Relaxed point defects in Zn20BeS20 (P1)

Each is one defect in a periodic cell, named by the atoms that it adds and removes. Nearby atoms may have rearranged, and its site needn't be the most stable one. Unless it was free, the lattice is the bulk crystal's, which may come from another functional.

One Zn vacancy (Be3S60Zn59), relaxed in r2SCAN:
122
Lattice="11.3289 0.0521 -0.0009 -9.5843 -7.2793 13.5775 13.2584 -15.5494 -0.0482" pbc="T T T"
Be 11.278 -2.828 0.01
Be 3.728 -2.729 0.015
Be 7.496 -2.731 -0.004
Zn 9.399 -8.538 0.6
Zn 13.186 -8.535 0.605
Zn 16.949 -8.505 0.6
S 5.6 -6.225 0.802
S 9.384 -6.207 0.809
S 13.158 -6.2 0.808
Zn 18.065 -14.769 0.861
Zn 21.72 -14.717 0.862
S 15.049 -12.588 1.329
S 11.248 -12.531 1.351
S 18.797 -12.471 1.371
Zn 7.481 -5.539 1.949
S 7.446 -3.172 1.949
Zn 3.71 -5.555 1.962
Zn 11.269 -5.532 1.972
S 3.668 -3.197 1.961
S 11.238 -3.17 1.975
Zn 13.213 -11.835 2.422
Zn 16.849 -11.764 2.441
Zn 9.363 -11.79 2.472
S 5.587 -9.478 2.716
S 9.365 -9.462 2.717
S 13.139 -9.477 2.709
S 11.158 -15.677 2.997
S 14.979 -15.68 3.025
S 18.71 -15.646 3.036
Zn 5.535 -2.39 3.105
Zn 9.319 -2.371 3.095
Zn 1.782 -2.372 3.159
Zn 3.688 -8.797 3.85
Zn 7.466 -8.774 3.86
Zn 11.259 -8.77 3.857
S 3.691 -6.464 4.076
S 7.463 -6.439 4.062
S 11.25 -6.437 4.081
Zn 13.134 -15.022 4.194
Zn 9.289 -15.028 4.253
Zn 16.779 -15.022 4.269
S 5.552 -12.748 4.592
S 9.329 -12.722 4.602
S 13.104 -12.712 4.584
Zn 1.805 -5.75 5.232
Zn 5.575 -5.72 5.215
Zn 9.347 -5.695 5.193
S -2.013 -3.415 5.206
S 1.763 -3.429 5.24
S 5.537 -3.387 5.214
Zn 3.661 -12.044 5.712
Zn 7.424 -12.028 5.724
Zn 11.226 -12.013 5.725
S 3.674 -9.715 5.988
S 7.448 -9.702 5.991
S 11.229 -9.686 5.994
Zn 9.35 -18.276 6.336
Zn 13.127 -18.245 6.334
Zn 16.901 -18.243 6.347
S 9.305 -15.952 6.417
S 13.073 -15.927 6.402
S 16.869 -15.924 6.447
Zn 1.785 -9 7.127
Zn 5.557 -8.985 7.133
Zn 9.334 -8.97 7.129
S -2.002 -6.7 7.318
S 5.6 -6.665 7.35
S 1.81 -6.684 7.374
Zn 7.42 -15.27 7.607
Zn 11.196 -15.257 7.591
Zn 14.959 -15.226 7.572
S 3.646 -12.957 7.857
S 7.421 -12.946 7.865
S 11.198 -12.934 7.864
S 9.331 -19.223 8.459
S 13.104 -19.199 8.461
S 16.887 -19.193 8.475
Zn -0.134 -5.982 8.47
Zn 3.733 -5.977 8.527
Zn -3.852 -6.006 8.576
Zn 1.756 -12.266 8.989
Zn 5.529 -12.232 8.989
Zn 9.306 -12.221 8.99
S -2.015 -9.959 9.28
S 1.769 -9.944 9.277
S 5.541 -9.914 9.287
Zn 7.445 -18.543 9.645
Zn 11.204 -18.524 9.635
Zn 14.987 -18.44 9.59
S 3.625 -16.177 9.728
S 7.409 -16.2 9.744
S 11.178 -16.181 9.736
Zn -3.904 -9.187 10.405
Zn -0.121 -9.212 10.384
Zn 3.638 -9.186 10.402
S -0.141 -6.915 10.638
S -3.796 -6.926 10.715
S 3.805 -6.901 10.726
Zn 1.726 -15.533 10.9
Zn 5.518 -15.512 10.899
Zn 9.288 -15.503 10.905
S 1.722 -13.187 11.128
S 5.499 -13.165 11.122
S 9.272 -13.155 11.125
Zn 1.819 -5.983 11.241
S 7.413 -19.512 11.726
S 11.164 -19.491 11.725
S 3.633 -19.406 11.728
Zn 11.283 -21.883 12.14
Zn 7.664 -21.888 12.163
Zn -0.176 -12.56 12.276
Zn 3.61 -12.542 12.281
Zn 7.38 -12.508 12.276
S -3.964 -10.167 12.601
S -0.181 -10.152 12.601
S 3.582 -10.133 12.61
Zn 1.67 -18.794 12.873
Zn 5.57 -18.794 12.931
Zn 9.273 -18.767 12.868
S 1.71 -16.466 13.016
S 5.489 -16.45 13.007
S 9.263 -16.433 13.019
